Relaxed point defects in SnCaTe2 (P-3m1)

Each is one defect in a periodic cell, named by the atoms that it adds and removes. Nearby atoms may have rearranged, and its site needn't be the most stable one. Unless it was free, the lattice is the bulk crystal's, which may come from another functional.

One interstitial Ca atom (Ca22Sn21Te42, charge +2), loosely relaxed in r2SCAN:
85
Lattice="9.0225 7.8137 0 11.2781 -3.9069 0 4.5113 0 -22.4942" pbc="T T T"
Te 13.531 2.613 -20.686
Te 18.048 2.609 -20.686
Te 15.786 6.528 -20.688
Te 11.299 -1.323 -20.644
Te 15.752 -1.293 -20.641
Te 9.024 2.612 -20.595
Te 22.573 2.644 -20.643
Ca 6.702 1.286 -18.864
Ca 11.338 1.275 -18.859
Ca 15.767 1.359 -18.901
Ca 20.304 1.38 -18.856
Ca 13.581 5.217 -18.907
Ca 18.018 5.174 -18.911
Ca 13.526 -2.591 -18.817
Te 9.006 -0.125 -17.088
Te 17.938 0.075 -17.056
Te 11.385 3.979 -17.058
Te 15.782 3.923 -16.887
Te 4.474 -0.03 -16.843
Te 13.582 0.009 -16.841
Te 20.273 3.954 -16.849
Ca 9.019 2.59 -15.835
Sn 13.522 -2.612 -14.961
Sn 15.883 1.332 -15.036
Sn 13.506 5.127 -15.033
Sn 17.979 5.289 -15.033
Sn 6.366 1.086 -14.818
Sn 11.676 1.094 -14.808
Sn 20.29 1.735 -14.797
Te 6.7 -1.311 -13.099
Te 11.303 -1.304 -13.1
Te 15.772 -1.334 -13.105
Te 13.569 2.555 -13.098
Te 18.058 2.662 -13.095
Te 11.259 6.529 -13.097
Te 9.025 2.618 -12.866
Ca 9.017 0.008 -11.18
Ca 13.524 -0.013 -11.15
Ca 6.775 3.915 -11.174
Ca 11.282 3.901 -11.168
Ca 4.509 0.014 -11.148
Ca 15.792 3.915 -11.146
Ca 20.318 3.907 -11.146
Te 13.541 -2.599 -9.366
Te 6.762 1.306 -9.361
Te 11.289 1.295 -9.36
Te 15.792 1.305 -9.402
Te 9.028 5.224 -9.36
Te 13.536 5.216 -9.395
Te 18.049 5.219 -9.399
Sn 6.769 -1.301 -7.489
Sn 11.288 -1.295 -7.482
Sn 4.524 2.595 -7.483
Sn 9.026 2.601 -7.482
Sn 13.538 2.596 -7.489
Sn 18.05 2.599 -7.492
Sn 11.266 6.507 -7.481
Te 4.519 -0.014 -5.608
Te 9.029 -0.016 -5.603
Te 13.534 -0.01 -5.606
Te 6.774 3.888 -5.607
Te 11.287 3.892 -5.602
Te 15.794 3.891 -5.601
Te 20.305 3.884 -5.603
Ca 6.768 -1.316 -3.731
Ca 11.288 -1.322 -3.729
Ca 4.512 2.587 -3.73
Ca 9.03 2.582 -3.722
Ca 13.537 2.592 -3.723
Ca 18.04 2.579 -3.732
Ca 11.281 6.491 -3.719
Te 9.022 -2.622 -1.904
Te 2.268 1.284 -1.885
Te 6.763 1.295 -1.886
Te 11.288 1.276 -1.885
Te 15.782 1.282 -1.884
Te 9.009 5.19 -1.884
Te 13.542 5.204 -1.883
Sn 9.026 -0.019 -0.063
Sn 11.278 3.908 -0.085
Sn 15.805 3.913 -0.063
Sn 20.289 3.911 -0.061
Sn 4.521 0.018 -0.038
Sn 13.546 -0.019 -0.038
Sn 6.745 3.898 -0.04

One interstitial Ca atom (Ca22Sn21Te42, charge +1, atomic moments summing to 0.5 μB), relaxed in r2SCAN:
85
Lattice="9.0225 7.8137 0 11.2781 -3.9069 0 4.5113 0 -22.4942" pbc="T T T"
Te 11.298 -1.276 -20.687
Te 15.763 -1.282 -20.677
Te 13.525 2.614 -20.702
Te 18.035 2.631 -20.697
Te 22.579 2.635 -20.665
Te 15.771 6.557 -20.708
Te 9.023 2.62 -20.61
Ca 13.544 -2.564 -18.859
Ca 15.745 1.363 -18.896
Ca 13.595 5.224 -18.9
Ca 17.993 5.268 -18.932
Ca 6.704 1.303 -18.844
Ca 11.325 1.291 -18.828
Ca 20.296 1.39 -18.835
Te 17.89 0.055 -17.105
Te 11.423 3.967 -17.087
Te 20.24 4.057 -17.125
Te 8.996 -0.011 -16.996
Te 15.802 3.923 -16.907
Te 4.468 -0.034 -16.845
Te 13.553 -0.02 -16.832
Ca 9.002 2.843 -15.721
Sn 17.996 5.267 -15.059
Sn 13.39 -2.769 -14.956
Sn 15.866 1.288 -15.033
Sn 13.521 5.111 -15.02
Sn 6.392 1.093 -14.832
Sn 11.62 1.098 -14.821
Sn 20.355 2.098 -14.748
Te 15.732 -1.354 -13.122
Te 6.75 -1.328 -13.122
Te 11.287 -1.314 -13.097
Te 13.578 2.531 -13.098
Te 17.943 2.626 -13.03
Te 11.471 6.431 -12.936
Te 9.033 2.517 -12.793
Ca 13.531 -0.034 -11.169
Ca 6.755 3.882 -11.197
Ca 20.333 3.858 -11.22
Ca 4.561 0.014 -11.127
Ca 9.022 -0.042 -11.145
Ca 11.295 3.846 -11.144
Ca 15.773 3.907 -11.137
Te 13.532 -2.618 -9.369
Te 15.784 1.286 -9.372
Te 9.019 5.209 -9.361
Te 18.074 5.178 -9.383
Te 6.777 1.298 -9.322
Te 11.309 1.259 -9.33
Te 13.545 5.203 -9.344
Sn 6.774 -1.327 -7.482
Sn 11.296 -1.316 -7.485
Sn 4.51 2.58 -7.488
Sn 9.035 2.593 -7.481
Sn 13.545 2.582 -7.481
Sn 18.06 2.578 -7.498
Sn 11.255 6.493 -7.487
Te 4.516 -0.031 -5.61
Te 9.035 -0.02 -5.599
Te 13.535 -0.023 -5.597
Te 6.775 3.874 -5.609
Te 11.287 3.892 -5.595
Te 15.8 3.88 -5.6
Te 20.304 3.871 -5.598
Ca 6.768 -1.321 -3.742
Ca 11.284 -1.325 -3.735
Ca 4.511 2.582 -3.739
Ca 9.034 2.581 -3.73
Ca 13.54 2.593 -3.731
Ca 18.041 2.57 -3.738
Ca 11.283 6.491 -3.721
Te 9.017 -2.621 -1.915
Te 2.263 1.292 -1.896
Te 6.765 1.297 -1.906
Te 11.294 1.283 -1.896
Te 15.783 1.287 -1.892
Te 9.009 5.19 -1.897
Te 13.544 5.205 -1.89
Sn 9.016 -0.014 -0.071
Sn 11.284 3.896 -0.083
Sn 15.795 3.915 -0.052
Sn 20.278 3.913 -0.071
Sn 4.528 0.04 -0.045
Sn 13.548 -0.003 -0.032
Sn 6.748 3.906 -0.034

One interstitial Sn atom (Ca21Sn22Te42, charge +4), relaxed in r2SCAN:
85
Lattice="9.0225 7.8137 0 11.2781 -3.9069 0 4.5113 0 -22.4942" pbc="T T T"
Te 11.276 -1.357 -20.681
Te 15.723 -1.259 -20.676
Te 13.566 2.645 -20.7
Te 17.997 2.632 -20.691
Te 22.604 2.644 -20.679
Te 15.793 6.481 -20.7
Te 9.022 2.621 -20.325
Ca 6.442 1.141 -18.914
Ca 11.592 1.127 -18.91
Ca 15.774 1.354 -18.865
Ca 20.299 1.692 -18.901
Ca 13.562 5.215 -18.864
Ca 18.012 5.203 -18.864
Ca 13.525 -2.593 -18.795
Sn 9.016 2.63 -17.52
Te 4.451 -0.051 -16.85
Te 15.779 3.921 -16.877
Te 9.063 -0.041 -16.812
Te 13.62 -0.007 -16.844
Te 17.989 0.058 -16.808
Te 11.335 3.945 -16.801
Te 20.257 4.015 -16.847
Sn 13.536 -2.613 -14.973
Sn 15.671 1.372 -14.886
Sn 18.043 5.09 -14.874
Sn 13.66 5.269 -14.897
Sn 11.415 1.192 -14.776
Sn 6.61 1.275 -14.764
Sn 20.334 1.459 -14.757
Te 9.018 2.602 -13.157
Te 6.729 -1.318 -13.11
Te 11.257 -1.332 -13.113
Te 15.774 -1.293 -13.106
Te 13.571 2.585 -13.085
Te 18.04 2.629 -13.103
Te 11.305 6.491 -13.111
Ca 4.496 0.009 -11.158
Ca 9.051 0.028 -11.187
Ca 13.529 -0.026 -11.154
Ca 6.778 3.875 -11.184
Ca 11.249 3.907 -11.184
Ca 20.325 3.904 -11.167
Ca 15.795 3.91 -11.126
Te 13.537 -2.611 -9.371
Te 6.78 1.29 -9.403
Te 11.287 1.311 -9.396
Te 15.799 1.294 -9.401
Te 9.013 5.212 -9.401
Te 13.524 5.207 -9.403
Te 18.059 5.226 -9.411
Sn 6.769 -1.315 -7.524
Sn 11.285 -1.304 -7.508
Sn 4.522 2.596 -7.504
Sn 9.021 2.596 -7.506
Sn 13.546 2.599 -7.51
Sn 18.043 2.594 -7.517
Sn 11.273 6.498 -7.5
Te 4.511 -0.022 -5.632
Te 9.033 -0.018 -5.631
Te 13.548 -0.016 -5.631
Te 6.776 3.887 -5.629
Te 11.282 3.886 -5.593
Te 15.787 3.896 -5.629
Te 20.299 3.876 -5.626
Ca 6.777 -1.304 -3.795
Ca 11.294 -1.336 -3.795
Ca 4.515 2.586 -3.785
Ca 9.02 2.57 -3.783
Ca 13.552 2.587 -3.785
Ca 18.023 2.583 -3.792
Ca 11.27 6.509 -3.781
Te 9.022 -2.619 -1.917
Te 2.262 1.288 -1.901
Te 6.767 1.294 -1.91
Te 11.34 1.25 -1.875
Te 15.782 1.289 -1.903
Te 8.952 5.164 -1.869
Te 13.536 5.269 -1.878
Sn 11.273 -3.855 -0.106
Sn 4.527 -0.073 -0.129
Sn 8.974 -0.029 -0.107
Sn 13.454 0.029 -0.122
Sn 11.279 3.911 -0.079
Sn 15.834 3.884 -0.108
Sn 6.824 3.951 -0.125

One interstitial Sn atom (Ca21Sn22Te42, charge +2), relaxed in r2SCAN:
85
Lattice="9.0225 7.8137 0 11.2781 -3.9069 0 4.5113 0 -22.4942" pbc="T T T"
Te 11.302 -1.323 -20.665
Te 15.771 -1.292 -20.657
Te 13.517 2.627 -20.725
Te 18.053 2.611 -20.716
Te 22.567 2.655 -20.675
Te 15.816 6.567 -20.714
Te 9.027 2.614 -20.628
Ca 15.737 1.379 -18.956
Ca 18.014 5.178 -18.955
Ca 13.614 5.27 -18.973
Ca 11.326 1.278 -18.883
Ca 20.312 1.368 -18.883
Ca 13.547 -2.59 -18.85
Ca 6.742 1.313 -18.846
Te 11.455 3.978 -17.16
Te 17.912 0.13 -17.118
Te 9.058 -0.129 -17.038
Te 4.513 0.009 -16.871
Te 13.556 0.002 -16.872
Te 15.773 3.937 -16.93
Te 20.266 3.969 -16.871
Sn 9.064 2.716 -15.75
Sn 15.857 1.342 -15.085
Sn 13.51 5.136 -15.099
Sn 17.975 5.288 -15.071
Sn 13.557 -2.608 -14.976
Sn 20.268 1.762 -14.877
Sn 6.45 1.109 -14.797
Sn 11.625 1.082 -14.844
Te 6.703 -1.326 -13.125
Te 11.297 -1.316 -13.127
Te 15.769 -1.331 -13.128
Te 13.551 2.562 -13.134
Te 18.059 2.617 -13.122
Te 11.239 6.502 -13.136
Te 8.992 2.536 -12.75
Ca 4.493 0.003 -11.185
Ca 13.518 -0.01 -11.179
Ca 6.749 3.905 -11.159
Ca 11.279 3.891 -11.175
Ca 15.777 3.903 -11.178
Ca 20.314 3.886 -11.175
Ca 9.012 -0.061 -11.148
Te 13.533 -2.605 -9.396
Te 6.736 1.279 -9.367
Te 11.292 1.28 -9.369
Te 15.775 1.307 -9.413
Te 9.022 5.218 -9.368
Te 13.532 5.214 -9.417
Te 18.045 5.172 -9.401
Sn 6.754 -1.315 -7.503
Sn 11.291 -1.305 -7.499
Sn 4.521 2.572 -7.499
Sn 9.019 2.583 -7.504
Sn 13.528 2.584 -7.502
Sn 18.043 2.581 -7.502
Sn 11.252 6.5 -7.5
Te 4.515 -0.02 -5.629
Te 9.028 -0.025 -5.627
Te 13.531 -0.015 -5.628
Te 6.774 3.876 -5.625
Te 11.278 3.889 -5.627
Te 15.79 3.882 -5.62
Te 20.303 3.877 -5.621
Ca 6.771 -1.318 -3.761
Ca 11.287 -1.319 -3.756
Ca 4.514 2.586 -3.756
Ca 13.534 2.592 -3.751
Ca 18.037 2.577 -3.756
Ca 9.034 2.582 -3.748
Ca 11.277 6.491 -3.746
Te 9.027 -2.617 -1.926
Te 2.268 1.288 -1.911
Te 6.777 1.296 -1.917
Te 11.289 1.283 -1.904
Te 15.776 1.286 -1.912
Te 9.01 5.197 -1.91
Te 13.541 5.208 -1.915
Sn 11.263 -3.887 -0.084
Sn 4.533 0.027 -0.074
Sn 9.033 -0.013 -0.08
Sn 13.549 -0.018 -0.065
Sn 6.749 3.908 -0.079
Sn 11.285 3.915 -0.105
Sn 15.799 3.924 -0.09

One interstitial Sn atom (Ca21Sn22Te42, charge +3, atomic moments summing to 0.6 μB), relaxed in r2SCAN:
85
Lattice="9.0225 7.8137 0 11.2781 -3.9069 0 4.5113 0 -22.4942" pbc="T T T"
Te 11.28 -1.353 -20.683
Te 15.73 -1.266 -20.677
Te 13.554 2.641 -20.706
Te 18.007 2.621 -20.692
Te 22.597 2.646 -20.68
Te 15.801 6.492 -20.705
Te 9.019 2.613 -20.38
Ca 6.486 1.166 -18.895
Ca 11.548 1.151 -18.899
Ca 15.756 1.36 -18.861
Ca 20.302 1.633 -18.885
Ca 13.576 5.228 -18.868
Ca 18.02 5.186 -18.865
Ca 13.525 -2.593 -18.788
Sn 9.015 2.639 -17.438
Te 4.461 -0.036 -16.852
Te 13.595 -0.005 -16.852
Te 15.778 3.932 -16.872
Te 20.264 3.99 -16.852
Te 9.061 -0.139 -16.837
Te 17.883 0.115 -16.813
Te 11.45 3.977 -16.823
Sn 13.533 -2.61 -14.965
Sn 15.691 1.38 -14.915
Sn 18.044 5.109 -14.898
Sn 13.643 5.266 -14.909
Sn 11.419 1.201 -14.803
Sn 6.612 1.269 -14.788
Sn 20.324 1.451 -14.785
Te 9.022 2.598 -13.152
Te 6.761 -1.301 -13.082
Te 11.276 -1.326 -13.1
Te 15.777 -1.3 -13.099
Te 13.539 2.605 -13.072
Te 18.04 2.598 -13.085
Te 11.282 6.501 -13.101
Ca 4.501 0.006 -11.177
Ca 9.048 0.026 -11.199
Ca 13.53 -0.013 -11.176
Ca 6.782 3.873 -11.198
Ca 11.247 3.907 -11.195
Ca 15.791 3.909 -11.151
Ca 20.314 3.904 -11.179
Te 13.538 -2.605 -9.375
Te 6.777 1.293 -9.391
Te 11.288 1.308 -9.388
Te 15.8 1.294 -9.397
Te 9.013 5.212 -9.391
Te 13.524 5.209 -9.395
Te 18.051 5.222 -9.4
Sn 6.766 -1.313 -7.526
Sn 11.284 -1.305 -7.512
Sn 4.521 2.597 -7.509
Sn 9.023 2.596 -7.511
Sn 13.545 2.598 -7.517
Sn 18.043 2.592 -7.52
Sn 11.273 6.502 -7.506
Te 4.51 -0.021 -5.631
Te 9.032 -0.019 -5.63
Te 13.545 -0.015 -5.63
Te 6.778 3.882 -5.625
Te 11.284 3.888 -5.602
Te 15.787 3.894 -5.628
Te 20.301 3.879 -5.623
Ca 6.774 -1.307 -3.787
Ca 11.293 -1.333 -3.785
Ca 4.513 2.585 -3.78
Ca 9.026 2.57 -3.773
Ca 13.548 2.59 -3.776
Ca 18.026 2.582 -3.785
Ca 11.271 6.504 -3.771
Te 9.021 -2.62 -1.918
Te 2.265 1.286 -1.899
Te 6.766 1.295 -1.91
Te 11.33 1.254 -1.88
Te 15.781 1.285 -1.904
Te 8.967 5.171 -1.88
Te 13.535 5.252 -1.884
Sn 11.276 -3.867 -0.096
Sn 4.529 -0.054 -0.104
Sn 8.983 -0.023 -0.098
Sn 13.476 0.019 -0.096
Sn 6.808 3.942 -0.104
Sn 11.278 3.907 -0.081
Sn 15.824 3.887 -0.099

One interstitial Sn atom (Ca21Sn22Te42, charge +1, atomic moments summing to 0.6 μB), loosely relaxed in r2SCAN:
85
Lattice="9.0225 7.8137 0 11.2781 -3.9069 0 4.5113 0 -22.4942" pbc="T T T"
Te 11.297 -1.306 -20.696
Te 15.783 -1.29 -20.704
Te 13.504 2.618 -20.735
Te 18.041 2.615 -20.714
Te 22.565 2.637 -20.695
Te 15.815 6.562 -20.739
Te 9.029 2.609 -20.644
Ca 13.621 5.279 -18.965
Ca 13.582 -2.572 -18.873
Ca 6.75 1.307 -18.853
Ca 11.295 1.265 -18.862
Ca 15.711 1.373 -18.944
Ca 20.304 1.361 -18.86
Ca 18.008 5.22 -18.931
Te 17.86 0.075 -17.151
Te 11.497 3.938 -17.184
Te 20.297 4.021 -17.09
Te 9.015 -0.092 -16.938
Te 4.54 -0.001 -16.894
Te 13.523 -0.005 -16.872
Te 15.777 3.92 -16.947
Sn 9.047 3.283 -15.585
Sn 13.543 5.114 -15.083
Sn 18.002 5.252 -15.11
Sn 13.623 -2.573 -14.996
Sn 15.803 1.301 -15.039
Sn 6.662 1.099 -14.912
Sn 11.389 1.097 -14.901
Sn 20.259 2.168 -14.741
Te 15.793 -1.342 -13.155
Te 6.755 -1.353 -13.149
Te 11.292 -1.361 -13.144
Te 13.518 2.55 -13.15
Te 17.895 2.545 -12.976
Te 11.373 6.474 -13.043
Te 9.005 2.477 -12.698
Ca 4.544 0.014 -11.196
Ca 13.534 -0.029 -11.236
Ca 11.296 3.869 -11.172
Ca 15.724 3.894 -11.172
Ca 20.302 3.857 -11.206
Ca 9.032 -0.121 -11.148
Ca 6.741 3.867 -11.141
Te 13.532 -2.616 -9.406
Te 11.313 1.253 -9.361
Te 15.756 1.279 -9.378
Te 18.045 5.14 -9.372
Te 9.028 5.203 -9.357
Te 13.524 5.224 -9.377
Te 6.763 1.255 -9.337
Sn 6.757 -1.334 -7.492
Sn 11.293 -1.321 -7.509
Sn 4.51 2.56 -7.51
Sn 9.043 2.575 -7.504
Sn 13.531 2.565 -7.505
Sn 18.043 2.562 -7.504
Sn 11.247 6.503 -7.503
Te 4.513 -0.034 -5.618
Te 9.035 -0.034 -5.623
Te 13.53 -0.031 -5.624
Te 6.776 3.857 -5.629
Te 11.278 3.889 -5.619
Te 15.791 3.868 -5.614
Te 20.294 3.868 -5.612
Ca 6.77 -1.329 -3.764
Ca 11.283 -1.33 -3.758
Ca 4.513 2.579 -3.764
Ca 9.035 2.577 -3.757
Ca 13.531 2.584 -3.761
Ca 18.038 2.561 -3.761
Ca 11.276 6.485 -3.746
Te 9.018 -2.627 -1.932
Te 2.265 1.286 -1.919
Te 6.776 1.291 -1.933
Te 11.288 1.275 -1.915
Te 15.775 1.283 -1.928
Te 9.011 5.187 -1.916
Te 13.539 5.196 -1.917
Sn 4.54 0.028 -0.085
Sn 9.021 -0.016 -0.09
Sn 13.548 -0.013 -0.065
Sn 6.749 3.907 -0.077
Sn 11.288 3.888 -0.104
Sn 15.786 3.904 -0.081
Sn 20.275 3.916 -0.099

Te in place of one Ca atom (Ca20Sn21Te43, charge -2), loosely relaxed in r2SCAN:
84
Lattice="9.0225 7.8137 0 11.2781 -3.9069 0 4.5113 0 -22.4942" pbc="T T T"
Sn 18.096 -0.052 -22.456
Sn 4.611 -0.009 -22.472
Sn 9.094 -0.033 -22.489
Sn 11.304 3.919 -22.475
Sn 15.834 3.878 -22.469
Sn 20.424 3.842 -22.447
Te 15.859 -1.336 -20.558
Te 9.057 2.596 -20.576
Te 13.595 2.595 -20.578
Te 18.062 2.614 -20.576
Te 15.828 6.486 -20.57
Te 11.319 -1.232 -20.517
Te 22.529 2.57 -20.495
Ca 13.566 -2.595 -18.762
Ca 6.797 1.287 -18.759
Ca 15.824 1.283 -18.77
Ca 13.557 5.201 -18.762
Ca 18.086 5.22 -18.76
Ca 11.318 1.334 -18.743
Ca 20.296 1.293 -18.735
Te 4.528 -0.008 -16.874
Te 9.039 0.001 -16.864
Te 13.557 0.005 -16.865
Te 18.058 -0.01 -16.863
Te 11.298 3.915 -16.86
Te 15.818 3.906 -16.885
Te 20.315 3.919 -16.857
Sn 13.54 -2.605 -14.973
Sn 6.781 1.274 -14.971
Sn 11.289 1.293 -14.972
Sn 15.82 1.304 -14.988
Sn 9.028 5.205 -14.961
Sn 13.561 5.205 -14.974
Sn 18.066 5.205 -14.954
Te 6.767 -1.304 -13.105
Te 11.299 -1.315 -13.112
Te 15.808 -1.295 -13.115
Te 9.006 2.586 -13.113
Te 13.53 2.563 -13.131
Te 18.06 2.571 -13.116
Te 11.308 6.497 -13.13
Ca 11.274 3.884 -11.29
Ca 15.759 3.854 -11.291
Ca 20.347 3.888 -11.269
Ca 9.02 -0.004 -11.239
Ca 13.575 -0.026 -11.22
Ca 4.519 0.068 -11.244
Ca 6.756 3.89 -11.209
Te 18.008 5.119 -9.56
Te 11.32 1.291 -9.498
Te 13.51 5.273 -9.535
Te 13.52 -2.596 -9.407
Te 6.794 1.296 -9.367
Te 15.802 1.32 -9.371
Te 9.036 5.188 -9.448
Sn 11.119 -1.469 -7.706
Sn 13.56 2.792 -7.653
Sn 18.081 2.523 -7.57
Sn 6.753 -1.324 -7.515
Sn 9.07 2.64 -7.526
Sn 11.327 6.54 -7.502
Sn 4.668 2.521 -7.062
Te 12.558 0.497 -5.846
Te 4.599 -0.178 -5.679
Te 6.983 3.881 -5.69
Te 8.909 -0.07 -5.638
Te 15.816 3.825 -5.594
Te 20.36 3.925 -5.588
Te 11.278 4.013 -5.602
Te 14.666 -0.517 -4.513
Ca 6.796 -1.346 -3.668
Ca 9.069 2.525 -3.7
Ca 13.641 2.503 -3.667
Ca 18.067 2.535 -3.703
Ca 11.328 6.524 -3.664
Ca 11.412 -1.365 -3.643
Te 9.07 -2.646 -1.875
Te 9.052 5.156 -1.877
Te 13.566 5.172 -1.854
Te 6.809 1.266 -1.833
Te 11.321 1.273 -1.822
Te 2.214 1.16 -1.658
Te 15.909 1.411 -1.632
Sn 8.941 0.022 -0.046

Te in place of one Ca atom (Ca20Sn21Te43, charge -4), loosely relaxed in r2SCAN:
84
Lattice="9.0225 7.8137 0 11.2781 -3.9069 0 4.5113 0 -22.4942" pbc="T T T"
Sn 9.029 0.023 -22.474
Sn 18.045 -0.04 -22.471
Sn 24.632 3.859 -22.257
Te 9.006 2.598 -20.567
Te 13.539 2.641 -20.609
Te 18.004 2.636 -20.566
Te 15.813 -1.304 -20.482
Te 11.3 -1.234 -20.542
Te 15.792 6.474 -20.535
Te 22.33 2.502 -20.407
Ca 13.509 -2.597 -18.765
Ca 6.767 1.287 -18.758
Ca 11.286 1.338 -18.782
Ca 15.76 1.328 -18.777
Ca 13.494 5.209 -18.773
Ca 18.068 5.232 -18.772
Ca 20.154 1.256 -18.687
Te 4.498 -0.009 -16.893
Te 9.025 0.014 -16.874
Te 13.516 0.027 -16.885
Te 17.977 -0.021 -16.85
Te 11.265 3.904 -16.879
Te 15.792 3.923 -16.897
Te 20.275 3.929 -16.864
Sn 13.512 -2.587 -14.989
Sn 6.765 1.268 -14.971
Sn 11.29 1.312 -14.985
Sn 15.788 1.329 -14.988
Sn 9.006 5.198 -14.96
Sn 13.552 5.203 -14.992
Sn 18.061 5.215 -14.961
Te 6.754 -1.296 -13.151
Te 13.532 2.578 -13.15
Te 18.056 2.561 -13.156
Te 11.301 6.512 -13.188
Te 11.303 -1.308 -13.149
Te 15.78 -1.279 -13.15
Te 8.988 2.602 -13.143
Ca 9.023 -0.005 -11.258
Ca 11.283 3.924 -11.315
Ca 15.807 3.875 -11.281
Ca 20.387 3.873 -11.285
Ca 13.587 -0.012 -11.19
Ca 17.995 -0.031 -11.186
Ca 4.532 0.119 -11.231
Te 13.555 5.324 -9.656
Te 18.144 5.129 -9.634
Te 11.308 1.352 -9.547
Te 9.017 5.157 -9.503
Te 13.515 -2.605 -9.441
Te 6.842 1.27 -9.422
Te 15.791 1.372 -9.408
Sn 6.878 -1.408 -7.69
Sn 11.261 -1.252 -7.587
Sn 18.062 2.528 -7.598
Sn 13.412 2.758 -7.612
Sn 11.331 6.494 -7.581
Sn 9 2.61 -7.482
Sn 4.405 2.504 -6.51
Te 4.735 -0.534 -5.955
Te 13.211 0.414 -5.942
Te 9.046 -0.033 -5.589
Te 15.872 3.818 -5.613
Te 6.933 3.963 -5.64
Te 20.388 3.967 -5.642
Te 11.231 4.025 -5.549
Te 3.64 2.068 -3.826
Ca 13.553 2.641 -3.753
Ca 6.823 -1.332 -3.736
Ca 11.773 -1.32 -3.715
Ca 9.041 2.585 -3.694
Ca 18.112 2.604 -3.731
Ca 11.518 6.922 -3.729
Te 9.071 -2.619 -1.873
Te 11.325 1.296 -1.873
Te 13.544 5.233 -1.873
Te 6.859 1.25 -1.791
Te 15.812 1.39 -1.808
Te 9.038 5.22 -1.846
Te 1.897 1.087 -1.268
Sn 8.95 0.034 -0.083
Sn 15.856 3.833 -0.099
Sn 6.764 3.958 -0.105
Sn 11.296 3.91 -0.001

Te in place of one Ca atom (Ca20Sn21Te43, charge -1, atomic moments summing to 0.6 μB), loosely relaxed in r2SCAN:
84
Lattice="9.0225 7.8137 0 11.2781 -3.9069 0 4.5113 0 -22.4942" pbc="T T T"
Sn 4.618 0.01 -22.49
Sn 9.109 -0.024 -22.479
Sn 11.307 3.918 -22.485
Sn 15.827 3.888 -22.462
Sn 18.096 -0.021 -22.45
Sn 20.399 3.849 -22.449
Te 15.863 -1.336 -20.577
Te 9.062 2.609 -20.59
Te 13.586 2.602 -20.584
Te 18.065 2.617 -20.584
Te 15.816 6.494 -20.578
Te 11.307 -1.226 -20.521
Te 22.562 2.595 -20.533
Ca 13.571 -2.59 -18.762
Ca 6.799 1.293 -18.758
Ca 15.823 1.283 -18.769
Ca 13.562 5.206 -18.751
Ca 18.078 5.222 -18.755
Ca 11.311 1.341 -18.736
Ca 20.314 1.306 -18.747
Te 4.527 -0.002 -16.868
Te 9.035 0.005 -16.864
Te 13.554 0.006 -16.87
Te 18.068 -0.002 -16.873
Te 11.297 3.925 -16.864
Te 15.821 3.902 -16.884
Te 20.319 3.92 -16.864
Sn 13.54 -2.603 -14.977
Sn 6.779 1.282 -14.976
Sn 11.281 1.291 -14.973
Sn 15.816 1.298 -14.994
Sn 9.029 5.205 -14.967
Sn 13.558 5.205 -14.977
Sn 18.063 5.206 -14.959
Te 6.766 -1.302 -13.098
Te 11.292 -1.313 -13.106
Te 15.803 -1.295 -13.106
Te 9.007 2.588 -13.108
Te 13.534 2.558 -13.123
Te 18.058 2.571 -13.118
Te 11.316 6.49 -13.123
Ca 11.273 3.877 -11.289
Ca 15.769 3.851 -11.293
Ca 20.349 3.877 -11.277
Ca 9.019 -0.004 -11.241
Ca 13.564 -0.026 -11.22
Ca 4.523 0.063 -11.25
Ca 6.752 3.894 -11.213
Te 11.308 1.287 -9.455
Te 18.03 5.118 -9.54
Te 13.525 5.262 -9.511
Te 13.521 -2.61 -9.4
Te 15.787 1.318 -9.351
Te 9.038 5.175 -9.426
Te 6.789 1.3 -9.348
Sn 11.136 -1.483 -7.699
Sn 13.574 2.802 -7.665
Sn 18.071 2.519 -7.565
Sn 6.768 -1.344 -7.519
Sn 9.062 2.641 -7.509
Sn 11.315 6.528 -7.5
Sn 4.672 2.467 -7.105
Te 12.633 0.47 -5.815
Te 4.613 -0.202 -5.69
Te 6.938 3.867 -5.682
Te 8.935 -0.066 -5.631
Te 15.811 3.822 -5.597
Te 20.364 3.922 -5.591
Te 11.279 3.988 -5.605
Te 14.693 -0.619 -4.486
Ca 6.801 -1.341 -3.672
Ca 9.056 2.539 -3.698
Ca 18.072 2.539 -3.713
Ca 11.333 6.518 -3.682
Ca 11.317 -1.363 -3.639
Ca 13.624 2.523 -3.642
Te 9.062 -2.656 -1.853
Te 9.056 5.175 -1.88
Te 13.57 5.184 -1.85
Te 6.799 1.275 -1.834
Te 11.303 1.278 -1.825
Te 2.23 1.203 -1.729
Te 15.901 1.433 -1.654
Sn 8.942 0.038 -0.032
